Relaxed structures: Pm-3n W(110) on Ia-3 Lu2O3(110)

2 cells of W(110) on 1 of Lu2O3(110), with [1-11] along [1-1-1]; the film is strained by +1.6% and +1.6% in the plane and −1.1% along its normal. The learned potential PET-MAD placed the film on the substrate, for up to three pairs of terminations. DFT then relaxed up to 6 Å on each side of the interface, with the rest of the substrate held and the rest of the film rigid, and the same atoms of each slab alone.

The interface (Lu40O60W64), relaxed in r2SCAN+rVV10:
164
Lattice="8.8676 0 0 -2.9559 8.3605 0 0 0 44.8" pbc="T T F"
O 4.967 0.748 6.58
O 5.231 7.742 6.581
Lu 1.667 4.94 6.653
O 3.803 4.956 6.658
O -0.438 5.33 6.748
Lu 4.214 2.812 6.845
O 1.951 2.932 6.922
Lu -1.708 7.018 6.866
Lu 7.052 1.133 7.026
O 6.278 3.157 6.973
Lu 4.241 6.384 8.159
O -0.742 8.266 8.19
O 1.949 6.173 8.32
Lu -1.437 4.136 8.411
O -0.464 2.188 8.475
Lu 1.444 8.334 8.494
O 6.373 6.112 8.588
Lu 1.635 1.945 8.792
O 3.904 2.103 8.835
O 6.568 0.085 8.851
O 6.369 3.146 10.201
O 3.954 5.439 10.173
Lu -1.287 7.152 10.153
O -0.446 5.077 10.294
Lu 7.564 1.327 10.364
Lu 1.678 5.506 10.386
O 1.973 3.367 10.454
O 0.807 7.6 10.537
O 0.82 0.745 10.55
Lu 4.249 3.291 10.602
O 3.788 8.356 11.875
Lu 7.194 4.319 11.955
O -2.252 6.504 11.96
O 3.659 1.77 12.11
Lu 1.478 2.09 12.195
Lu 4.434 6.27 12.195
O -0.704 2.41 12.28
O 2.252 6.037 12.43
Lu 1.674 8.222 12.435
O 5.079 4.185 12.515
Lu 7.586 0.906 13.765
O 2.123 3.41 13.841
O -0.832 4.946 13.849
O 0.971 0.819 13.926
Lu 4.238 2.858 14.005
Lu -1.674 7.038 14.005
O 0.449 7.459 14.084
O 5.463 1.048 14.169
Lu 1.282 5.364 14.245
O 4.941 7.134 14.161
O 5.208 4.094 15.495
O 7.896 2.046 15.58
Lu 1.282 2.229 15.575
O 2.507 6.411 15.73
Lu 4.434 0 15.815
Lu -1.478 4.18 15.815
O 3.405 1.95 15.9
O -1.985 6.315 16.05
O 0.703 4.267 16.135
Lu 4.63 6.132 16.055
Lu 4.63 2.997 17.385
O 5.463 0.901 17.546
O 0.971 1.226 17.469
O 0.449 7.312 17.461
Lu 7.586 1.322 17.625
Lu 1.674 5.503 17.625
O 4.941 7.541 17.704
O 6.744 3.414 17.781
O 3.788 4.951 17.789
Lu -1.674 7.454 17.865
O 0.825 4.172 19.1
Lu 4.218 0.136 19.223
O 3.676 2.313 19.209
Lu 1.477 2.079 19.41
O 6.635 5.95 19.361
Lu 4.459 6.258 19.406
O 2.264 6.606 19.507
O 8.146 1.839 19.657
Lu -1.292 4.033 19.685
O 2.116 0.006 19.758
Lu 1.675 5.079 20.962
O 3.897 4.978 21.087
O 5.075 7.564 21.065
O 4.965 0.752 21.229
Lu 4.231 2.868 21.267
O 1.983 2.95 21.335
O 6.362 3.252 21.337
Lu -1.63 7.022 21.329
Lu 7.113 1.115 21.402
O -0.423 5.185 21.404
Lu 4.336 6.324 22.701
O -0.513 2.074 22.779
O 1.946 6.254 22.773
O -0.681 8.317 22.796
O 6.318 5.905 22.924
Lu -1.412 4.197 23.042
Lu 1.622 1.915 23.125
Lu 4.369 0.067 23.278
O 3.824 2.331 23.373
O 3.706 8.325 23.41
W 1.911 5.412 24.592
W 7.598 1.406 24.66
W 3.811 3.332 25.163
W 3.653 7.314 25.44
W 0.719 3.164 25.543
W -1.899 7.801 25.532
W 6.856 3.388 26.314
W -0.504 5.485 26.317
W 5.351 1.335 26.396
W 1.054 7.512 26.385
W 5.398 6.043 26.948
W 8.415 0.794 27.027
W 2.454 1.832 26.953
W 2.58 4.927 27.063
W 0.26 3.447 28.03
W 4.667 3.465 27.976
W -1.223 7.605 27.987
W 3.24 7.615 28.033
W 6.875 5.044 28.836
W 3.904 0.855 28.857
W 6.917 1.881 28.86
W 1.049 6.027 28.862
W 0.996 1.338 29.718
W 2.483 3.418 29.732
W 3.964 5.509 29.736
W 5.43 7.605 29.726
W 5.421 2.915 30.595
W -0.485 3.957 30.593
W -0.491 7.095 30.595
W 2.471 8.137 30.593
W 3.208 1.344 31.482
W 7.643 1.342 31.48
W 1.731 5.522 31.48
W 6.164 5.524 31.482
W 0.983 2.914 32.368
W 3.951 3.953 32.368
W 3.939 7.094 32.368
W -1.96 8.133 32.368
W 5.434 1.339 33.255
W 6.91 3.425 33.255
W -0.477 5.519 33.255
W 0.998 7.605 33.255
W 8.348 0.842 34.114
W 2.49 1.85 34.086
W 2.436 5.022 34.114
W 5.446 6.031 34.086
W 0.26 3.433 34.958
W 4.708 3.42 34.977
W -1.204 7.6 34.977
W 3.215 7.613 34.958
W 3.977 0.804 35.92
W 6.933 4.984 35.92
W 6.913 1.868 36.037
W 1.001 6.048 36.037
W 1.015 1.328 36.599
W 2.491 3.421 36.602
W 3.971 5.508 36.599
W 5.447 7.602 36.602
W -0.299 3.851 37.404
W 2.657 8.031 37.404
W 5.19 3.081 37.57
W -0.722 7.261 37.57
W 3.311 1.282 38.259
W 6.266 5.462 38.259

The strained slab of Pm-3n W(110) alone (W64), relaxed in r2SCAN+rVV10:
64
Lattice="8.8676 0 0 -2.9559 8.3605 0 0 0 26.88" pbc="T T F"
W 7.678 1.058 6.636
W 1.766 5.239 6.636
W 0.65 2.889 7.369
W 3.606 7.07 7.37
W 3.994 3.575 7.522
W -1.918 7.757 7.521
W 5.367 1.137 8.286
W 6.845 3.218 8.303
W -0.545 5.317 8.286
W 0.933 7.399 8.303
W 2.433 1.645 8.873
W 5.389 5.825 8.873
W 8.347 0.598 9.001
W 2.435 4.778 9.001
W 0.209 3.228 9.943
W 3.164 7.408 9.944
W 4.629 3.236 9.967
W -1.283 7.417 9.967
W 3.862 0.648 10.795
W 6.86 1.659 10.83
W 6.818 4.828 10.795
W 0.948 5.84 10.83
W 0.94 1.145 11.69
W 2.411 3.229 11.688
W 3.896 5.326 11.689
W 5.367 7.409 11.688
W 5.356 2.718 12.554
W -0.55 3.76 12.553
W -0.556 6.899 12.554
W 2.406 7.94 12.553
W 3.143 1.148 13.442
W 7.578 1.146 13.44
W 1.666 5.326 13.44
W 6.099 5.328 13.442
W 0.918 2.717 14.328
W 3.886 3.756 14.328
W 3.874 6.898 14.328
W -2.025 7.936 14.328
W 5.369 1.143 15.214
W 6.844 3.228 15.215
W -0.543 5.323 15.214
W 0.933 7.409 15.215
W 2.425 1.654 16.046
W 5.381 5.834 16.046
W 8.283 0.646 16.073
W 2.371 4.826 16.073
W 0.195 3.237 16.918
W 4.643 3.223 16.936
W -1.269 7.404 16.936
W 3.15 7.417 16.918
W 3.912 0.608 17.88
W 6.868 4.788 17.88
W 6.848 1.672 17.997
W 0.936 5.852 17.997
W 0.95 1.131 18.558
W 2.426 3.225 18.561
W 3.906 5.311 18.558
W 5.382 7.405 18.561
W -0.364 3.654 19.364
W 2.592 7.835 19.364
W 5.125 2.884 19.529
W -0.787 7.065 19.529
W 3.245 1.085 20.218
W 6.201 5.266 20.218

The interface (Lu40O60W64), relaxed in r2SCAN+rVV10:
164
Lattice="8.8676 0 0 -2.9559 8.3605 0 0 0 44.8" pbc="T T F"
O 0.826 4.126 6.539
O 3.718 2.289 6.623
Lu 4.181 0.213 6.769
O 6.438 5.718 6.762
O 2.374 6.754 6.78
Lu 1.488 2.146 6.944
Lu 4.46 6.322 6.98
O 8.203 1.874 7.131
Lu -1.201 4.028 7.122
O 2.187 0.006 7.163
Lu 1.667 5.172 8.211
O 3.911 5.049 8.522
Lu -1.661 7.018 8.541
O 5.08 7.588 8.493
O 5.077 0.771 8.55
Lu 4.254 2.891 8.626
O 1.996 2.998 8.821
O 6.369 3.281 8.789
O -0.438 5.22 8.778
Lu 7.225 1.225 8.885
O -0.718 8.261 10.141
O 1.968 6.208 10.219
Lu 4.228 6.411 10.268
O -0.435 2.232 10.414
Lu -1.466 4.191 10.485
Lu 1.472 8.357 10.5
O 6.359 6.129 10.561
Lu 1.685 1.959 10.713
O 3.935 2.155 10.72
O 6.63 0.071 10.825
O 6.361 3.132 12.147
Lu -1.282 7.177 12.071
O -0.449 5.082 12.232
O 3.927 5.407 12.155
Lu 7.586 1.322 12.311
Lu 1.674 5.503 12.311
O 1.985 3.361 12.39
O 0.832 0.77 12.475
O 0.832 7.595 12.467
Lu 4.238 3.274 12.551
O 3.788 8.356 13.801
Lu 7.194 4.319 13.881
O -2.252 6.504 13.886
O 3.659 1.77 14.036
Lu 1.478 2.09 14.121
Lu 4.434 6.27 14.121
O -0.704 2.41 14.206
O 5.079 4.185 14.441
O 2.252 6.037 14.356
Lu 1.674 8.222 14.361
Lu 7.586 0.906 15.691
O 2.123 3.41 15.767
O -0.832 4.946 15.775
O 0.971 0.819 15.852
Lu 4.238 2.858 15.931
Lu -1.674 7.038 15.931
O 0.449 7.459 16.01
O 5.463 1.048 16.095
O 4.941 7.134 16.087
Lu 1.282 5.364 16.171
O 5.208 4.094 17.422
O 7.896 2.046 17.506
Lu 1.282 2.229 17.501
Lu 4.434 0 17.741
Lu -1.478 4.18 17.741
O 2.507 6.411 17.657
O 3.405 1.95 17.826
Lu 4.63 6.132 17.982
O -1.985 6.315 17.976
O 0.703 4.267 18.061
O 0.992 1.221 19.399
Lu 4.613 2.983 19.352
O 0.435 7.328 19.403
O 5.447 0.894 19.503
Lu 7.574 1.313 19.502
Lu 1.67 5.512 19.53
O 4.949 7.544 19.604
O 6.732 3.409 19.676
O 3.777 4.953 19.694
Lu -1.687 7.447 19.811
O 0.818 4.182 21.037
Lu 4.172 0.13 21.16
O 3.637 2.261 21.183
O 6.595 5.973 21.325
Lu 4.421 6.264 21.324
Lu 1.466 2.071 21.366
O 2.252 6.633 21.39
O 8.175 1.8 21.505
Lu -1.351 4.021 21.588
O -0.879 8.311 21.742
O 3.85 4.87 22.773
Lu 1.576 5.175 22.827
O 6.25 3.086 22.954
Lu 7.015 1.15 23.128
O 4.926 0.558 23.248
O 4.966 7.401 23.203
Lu 4.191 2.807 23.341
O 1.944 3.089 23.335
Lu -1.699 6.995 23.278
O -0.56 5.102 23.367
W 4.234 5.846 24.583
W 1.08 1.83 24.698
W -1.021 4.09 25.194
W 1.75 8.222 25.197
W 8.117 0.035 25.398
W 2.183 4.269 25.501
W 4.901 3.961 26.339
W 6.43 6.019 26.332
W -0.986 8.139 26.288
W 3.453 1.845 26.356
W 6.41 1.315 26.927
W 3.316 6.622 26.876
W 0.37 2.43 26.97
W 0.494 5.547 26.955
W 2.662 3.943 27.986
W 7.129 3.919 27.952
W 1.227 8.103 27.975
W 5.613 8.104 27.961
W 1.893 1.33 28.824
W 4.944 2.336 28.822
W 4.849 5.525 28.791
W -0.987 6.527 28.816
W 7.844 1.853 29.679
W 0.449 3.949 29.676
W 1.938 6.039 29.678
W 3.424 8.121 29.672
W 3.416 0.278 30.549
W 3.411 3.418 30.548
W 6.372 4.458 30.549
W -2.501 7.598 30.548
W 1.193 1.849 31.435
W 5.629 1.848 31.437
W -0.283 6.028 31.437
W 4.148 6.029 31.435
W 7.85 0.274 32.323
W -1.027 3.419 32.323
W 1.939 4.454 32.323
W 1.929 7.599 32.323
W 3.401 1.851 33.21
W 4.882 3.946 33.21
W 6.357 6.032 33.21
W -1.03 8.126 33.21
W 6.345 1.34 34.041
W 0.433 5.521 34.041
W 0.486 2.347 34.069
W 3.442 6.527 34.069
W 2.669 3.945 34.913
W 7.086 3.954 34.931
W 1.174 8.135 34.931
W 5.625 8.125 34.913
W 4.863 2.393 35.875
W -1.049 6.574 35.875
W 1.932 1.336 35.992
W 4.888 5.516 35.992
W 7.826 1.865 36.556
W 0.432 3.956 36.554
W 1.914 6.045 36.556
W 3.388 8.136 36.554
W 3.249 3.558 37.359
W -2.663 7.738 37.359
W 3.65 0.116 37.525
W 6.605 4.296 37.525
W 5.536 1.924 38.213
W -0.376 6.104 38.213

The interface (Lu40O60W64), relaxed in r2SCAN+rVV10:
164
Lattice="8.8676 0 0 -2.9559 8.3605 0 0 0 44.8" pbc="T T F"
O 4.967 0.748 6.736
O 5.231 7.742 6.738
Lu 1.667 4.94 6.81
O 3.803 4.956 6.815
O -0.438 5.33 6.904
Lu 4.214 2.812 7.002
Lu -1.708 7.018 7.022
O 1.951 2.932 7.078
O 6.278 3.157 7.129
Lu 7.052 1.133 7.182
Lu 4.241 6.384 8.315
O -0.742 8.266 8.346
O 1.949 6.173 8.476
O -0.464 2.188 8.632
Lu -1.437 4.136 8.567
Lu 1.444 8.334 8.65
O 6.373 6.112 8.745
Lu 1.635 1.945 8.948
O 6.568 0.085 9.007
O 3.904 2.103 8.992
O 3.954 5.439 10.33
Lu -1.287 7.152 10.309
O 6.369 3.146 10.357
Lu 7.564 1.327 10.52
O -0.446 5.077 10.45
Lu 1.678 5.506 10.542
O 1.973 3.367 10.61
O 0.82 0.745 10.707
O 0.807 7.6 10.693
Lu 4.249 3.291 10.758
O 3.788 8.356 12.031
Lu 7.194 4.319 12.111
O -2.252 6.504 12.116
O 3.659 1.77 12.266
Lu 1.478 2.09 12.351
O -0.704 2.41 12.436
Lu 4.434 6.27 12.351
O 2.252 6.037 12.586
Lu 1.674 8.222 12.591
O 5.079 4.185 12.671
Lu 7.586 0.906 13.921
O 2.123 3.41 13.997
O -0.832 4.946 14.005
O 0.971 0.819 14.082
Lu 4.238 2.858 14.161
Lu -1.674 7.038 14.161
O 0.449 7.459 14.24
O 5.463 1.048 14.325
O 4.941 7.134 14.317
Lu 1.282 5.364 14.401
O 7.896 2.046 15.736
Lu 1.282 2.229 15.731
O 5.208 4.094 15.651
O 2.507 6.411 15.886
Lu 4.434 0 15.971
Lu -1.478 4.18 15.971
O 3.405 1.95 16.056
Lu 4.63 6.132 16.211
O -1.985 6.315 16.206
O 0.703 4.267 16.291
Lu 4.63 2.997 17.541
O 0.971 1.226 17.625
O 0.449 7.312 17.617
O 5.463 0.901 17.702
Lu 7.586 1.322 17.781
Lu 1.674 5.503 17.781
O 6.744 3.414 17.937
O 3.788 4.951 17.945
O 4.941 7.541 17.86
Lu -1.674 7.454 18.021
Lu 4.228 0.146 19.306
O 0.879 4.154 19.268
O 3.645 2.338 19.367
O 6.576 5.959 19.495
Lu 1.469 2.071 19.648
Lu 4.423 6.276 19.622
Lu -1.245 4.065 19.725
O 2.255 6.602 19.678
O 8.166 1.827 19.862
O -0.826 8.347 19.874
O 5.096 0.794 21.172
Lu 1.733 5.108 21.19
O 6.388 3.285 21.346
Lu 4.241 2.906 21.396
O 3.934 5.027 21.403
O -0.382 5.385 21.385
Lu -1.751 7.105 21.412
O 5.007 7.532 21.353
O 1.948 3 21.624
Lu 7.16 1.116 21.724
O 2.034 0.192 22.678
Lu -1.306 4.207 22.821
Lu 1.161 8.296 22.845
O 1.971 6.288 23.04
O -0.593 2.217 23.216
Lu 4.287 6.353 23.205
O 3.932 2.044 23.334
O 6.484 6 23.251
Lu 1.626 2.036 23.594
O 3.635 8.349 23.617
W 1.285 6.413 25
W 7.392 2.546 25.127
W -1.497 5.755 25.14
W 4.606 1.627 25.192
W 3.661 8.314 25.722
W 5.279 4.083 25.943
W 0.605 4.152 25.936
W -0.605 8.196 25.917
W -0.01 1.504 26.791
W 2.955 2.521 26.788
W 2.926 5.729 26.753
W 5.875 6.744 26.785
W 1.519 8.265 27.632
W 5.942 1.983 27.711
W 7.361 4.116 27.695
W -0.003 6.205 27.715
W 1.496 0.434 28.503
W 1.482 3.58 28.533
W 4.426 4.629 28.515
W 4.408 7.791 28.518
W 3.693 2.018 29.395
W 8.142 2.012 29.415
W 2.221 6.19 29.407
W 6.62 6.213 29.415
W 5.91 0.447 30.294
W 5.899 3.591 30.294
W -0.002 4.627 30.294
W -0.012 7.772 30.294
W 1.472 2.019 31.169
W 2.946 4.11 31.171
W 4.427 6.199 31.169
W 5.902 8.29 31.171
W 4.426 1.5 32.042
W 7.387 2.541 32.044
W -1.486 5.681 32.042
W 1.475 6.721 32.044
W 0.732 4.111 32.932
W 5.164 4.111 32.929
W -0.748 8.292 32.929
W 3.688 8.291 32.932
W -0.02 1.505 33.822
W 2.959 2.533 33.821
W 2.936 5.685 33.822
W 5.915 6.713 33.821
W 5.905 2.019 34.688
W 7.38 4.11 34.685
W -0.007 6.199 34.688
W 1.468 8.29 34.685
W 1.508 0.426 35.55
W 1.437 3.614 35.55
W 4.463 4.606 35.55
W 4.393 7.794 35.55
W 3.729 1.992 36.529
W 8.083 2.05 36.526
W -2.182 6.173 36.529
W 2.172 6.23 36.526
W 5.845 0.49 37.273
W 5.965 3.546 37.274
W -0.067 4.67 37.273
W 0.053 7.726 37.274
W 1.473 2.024 37.959
W 2.957 4.114 37.959
W 4.429 6.204 37.959
W 5.912 8.294 37.959

The strained slab of Pm-3n W(110) alone (W64), relaxed in r2SCAN+rVV10:
64
Lattice="8.8676 0 0 -2.9559 8.3605 0 0 0 25.92" pbc="T T F"
W 4.659 1.3 6.643
W 6.968 2.802 6.643
W -1.253 5.481 6.643
W 1.056 6.982 6.643
W 2.008 0.039 7.194
W 0.751 4.063 7.193
W 4.964 4.22 7.194
W 3.707 8.243 7.193
W -0.129 1.551 8.089
W 2.888 2.553 8.088
W 2.827 5.731 8.089
W 5.845 6.733 8.088
W 5.813 2.052 9.06
W 7.291 4.142 9.059
W -0.099 6.232 9.06
W 1.379 8.322 9.06
W 1.39 0.477 9.832
W 1.37 3.627 9.831
W 4.346 4.657 9.832
W 4.326 7.807 9.831
W 8.036 2.048 10.749
W 3.592 2.056 10.749
W 2.124 6.228 10.749
W 6.548 6.236 10.749
W 5.819 0.479 11.631
W 5.808 3.623 11.632
W -0.093 4.659 11.631
W -0.103 7.804 11.632
W 1.381 2.051 12.506
W 2.855 4.142 12.508
W 4.336 6.231 12.506
W 5.811 8.322 12.508
W 4.335 1.532 13.38
W 7.296 2.573 13.381
W -1.577 5.713 13.38
W 1.384 6.753 13.381
W 0.641 4.143 14.269
W 5.072 4.143 14.267
W -0.839 8.324 14.267
W 3.597 8.323 14.269
W -0.111 1.537 15.159
W 2.868 2.564 15.158
W 2.845 5.717 15.159
W 5.824 6.745 15.158
W 5.814 2.051 16.025
W 7.289 4.142 16.022
W -0.098 6.231 16.025
W 1.377 8.322 16.022
W 1.416 0.458 16.887
W 1.345 3.646 16.887
W 4.372 4.638 16.887
W 4.301 7.826 16.887
W 3.638 2.025 17.866
W 7.992 2.082 17.863
W 6.594 6.205 17.866
W 2.081 6.262 17.863
W 5.754 0.522 18.61
W 5.874 3.578 18.611
W -0.158 4.702 18.61
W -0.038 7.758 18.611
W 1.382 2.056 19.297
W 2.865 4.146 19.296
W 4.338 6.236 19.297
W 5.821 8.326 19.296
